Relaxed crystal structures

Ca2Zr3O8 (C2/m), relaxed in r2SCAN0:
{"group": "C2/m", "cell": {"a": 11.265, "b": 6.485, "c": 5.403, "beta": 111.16}, "sites": [["Ca", "4i", 0.2802, 0, 0.8488], ["Zr", "2a", 0, 0, 0], ["Zr", "4h", 0, 0.2637, 0.5], ["O", "4i", 0.1009, 0, 0.413], ["O", "4i", 0.3972, 0, 0.5681], ["O", "8j", 0.1103, 0.2182, 0.8964]]}

CaLu2O4 (Fd-3m), relaxed in r2SCAN0:
{"group": "Fd-3m", "origin": 2, "cell": {"a": 9.413}, "sites": [["Ca", "8a", 0.125, 0.125, 0.125], ["Lu", "16d", 0.5, 0.5, 0.5], ["O", "32e", 0.2639, 0.2639, 0.2639]]}

CaWO4 (I41/amd), relaxed in r2SCAN0:
{"group": "I4_1/amd", "origin": 2, "cell": {"a": 7.336, "c": 6.634}, "sites": [["Ca", "4a", 0, 0.75, 0.125], ["W", "4b", 0, 0.25, 0.375], ["O", "16h", 0, 0.0607, 0.2114]]}

CaWO4 (Cmcm), relaxed in r2SCAN0:
{"group": "Cmcm", "cell": {"a": 7.348, "b": 6.592, "c": 7.281}, "sites": [["Ca", "4c", 0, 0.6134, 0.25], ["W", "4c", 0, 0.1298, 0.25], ["O", "8g", 0.1925, 0.97, 0.25], ["O", "8f", 0, 0.2912, 0.0568]]}

CaCd2(O2)3 (Pbca), relaxed in r2SCAN0:
{"group": "Pbca", "cell": {"a": 15.956, "b": 5.301, "c": 5.316}, "sites": [["Ca", "4a", 0, 0, 0], ["Cd", "8c", 0.3313, -0.0013, 0.0025], ["O", "8c", 0.142, 0.4186, 0.4208], ["O", "8c", 0.4709, 0.4265, 0.4238], ["O", "8c", 0.8073, 0.4197, 0.4185]]}

CaHgO2 (Cmcm), relaxed in r2SCAN0:
{"group": "Cmcm", "cell": {"a": 3.53, "b": 12.585, "c": 37.297}, "sites": [["Ca", "4a", 0, 0, 0], ["Ca", "8f", 0, 0.5381, 0.0819], ["Ca", "8f", 0, 0.068, 0.1635], ["Hg", "8f", 0, 0.269, 0.0411], ["Hg", "8f", 0, 0.8059, 0.1234], ["Hg", "4c", 0, 0.5216, 0.25], ["O", "8f", 0, 0.9585, 0.1142], ["O", "8f", 0, 0.4216, 0.0323], ["O", "8f", 0, 0.1163, 0.0497], ["O", "8f", 0, 0.6536, 0.132], ["O", "8f", 0, 0.5251, 0.198]]}

Ca5Hg6O11 (Cmcm), relaxed in r2SCAN0:
{"group": "Cmcm", "cell": {"a": 3.545, "b": 12.395, "c": 41.93}, "sites": [["Ca", "4a", 0, 0, 0], ["Ca", "8f", 0, 0.5214, 0.0732], ["Ca", "8f", 0, 0.0334, 0.1455], ["Hg", "8f", 0, 0.261, 0.0368], ["Hg", "8f", 0, 0.7809, 0.111], ["Hg", "8f", 0, 0.3813, 0.2107], ["O", "8f", 0, 0.9337, 0.0994], ["O", "8f", 0, 0.4143, 0.0266], ["O", "8f", 0, 0.1075, 0.0469], ["O", "8f", 0, 0.6276, 0.1213], ["O", "8f", 0, 0.4593, 0.1708], ["O", "4c", 0, 0.296, 0.25]]}

Ca5Hg7O12 (C2/c), relaxed in r2SCAN0:
{"group": "C2/c", "cell": {"a": 3.563, "b": 12.785, "c": 35.967, "beta": 88.17}, "sites": [["Ca", "4a", 0, 0, 0], ["Ca", "8f", -0.0265, 0.5626, 0.0826], ["Ca", "8f", -0.051, 0.1278, 0.1649], ["Hg", "8f", -0.0133, 0.2811, 0.0413], ["Hg", "8f", -0.0406, 0.8445, 0.1238], ["Hg", "8f", 0.9095, 0.4112, 0.2061], ["Hg", "4e", 0, 0.6869, 0.25], ["O", "8f", -0.0384, 0.9966, 0.1193], ["O", "8f", -0.0117, 0.433, 0.0363], ["O", "8f", -0.0149, 0.1291, 0.0463], ["O", "8f", -0.0422, 0.6925, 0.1282], ["O", "8f", -0.063, 0.5629, 0.2015], ["O", "8f", 0.8916, 0.2587, 0.2085]]}

Ca9Hg11O20 (P-1), relaxed in r2SCAN0:
{"group": "P-1", "cell": {"a": 3.513, "b": 39.564, "c": 6.448, "alpha": 89.61, "beta": 104.71, "gamma": 92.6}, "sites": [["Ca", "1g", 0, 0.5, 0.5], ["Ca", "2i", 0.2833, 0.0389, 0.528], ["Ca", "2i", 0.8419, 0.1158, 0.5673], ["Ca", "2i", 0.9626, 0.3452, 0.5851], ["Ca", "2i", 0.4849, 0.4222, 0.5511], ["Hg", "1a", 0, 0, 0], ["Hg", "2i", 0.5662, 0.0787, 0.0539], ["Hg", "2i", 0.4811, 0.1893, 0.352], ["Hg", "2i", 0.5241, 0.2723, 0.3589], ["Hg", "2i", 0.7259, 0.3823, 0.0744], ["Hg", "2i", 0.2425, 0.4609, 0.0259], ["O", "2i", 0.8453, 0.0099, 0.6943], ["O", "2i", 0.4119, 0.0885, 0.7485], ["O", "2i", 0.72, 0.0678, 0.3588], ["O", "2i", 0.2907, 0.1461, 0.4428], ["O", "2i", 0.7312, 0.231, 0.2671], ["O", "2i", 0.3786, 0.3151, 0.4568], ["O", "2i", 0.891, 0.3932, 0.3799], ["O", "2i", 0.4076, 0.4708, 0.3319], ["O", "2i", 0.0773, 0.4512, 0.7195], ["O", "2i", 0.5614, 0.3725, 0.7685]]}

Ca9Hg11O20 (P-1), relaxed in r2SCAN0:
{"group": "P-1", "cell": {"a": 3.487, "b": 36.454, "c": 6.109, "alpha": 69.5, "beta": 95.11, "gamma": 94.83}, "sites": [["Ca", "1g", 0, 0.5, 0.5], ["Ca", "2i", 0.2848, 0.0452, 0.4372], ["Ca", "2i", 0.8527, 0.1356, 0.303], ["Ca", "2i", 0.9438, 0.3186, 0.9629], ["Ca", "2i", 0.469, 0.4095, 0.7295], ["Hg", "1a", 0, 0, 0], ["Hg", "2i", 0.5683, 0.0906, -0.1278], ["Hg", "2i", 0.5649, 0.2234, 0.2228], ["Hg", "2i", 0.5851, 0.2732, 0.5895], ["Hg", "2i", 0.7059, 0.3652, 0.342], ["Hg", "2i", 0.2348, 0.4549, 0.1142], ["O", "2i", 0.784, 0.0105, 0.6789], ["O", "2i", 0.3499, 0.1001, 0.5543], ["O", "2i", 0.7864, 0.0808, 0.1925], ["O", "2i", 0.3594, 0.1761, 0.1606], ["O", "2i", 0.8392, 0.2658, 0.3278], ["O", "2i", 0.3881, 0.2853, 0.8456], ["O", "2i", 0.9287, 0.3761, 0.6205], ["O", "2i", 0.4606, 0.4667, 0.3887], ["O", "2i", 0.0085, 0.4429, 0.8403], ["O", "2i", 0.4804, 0.3527, 1.0688]]}
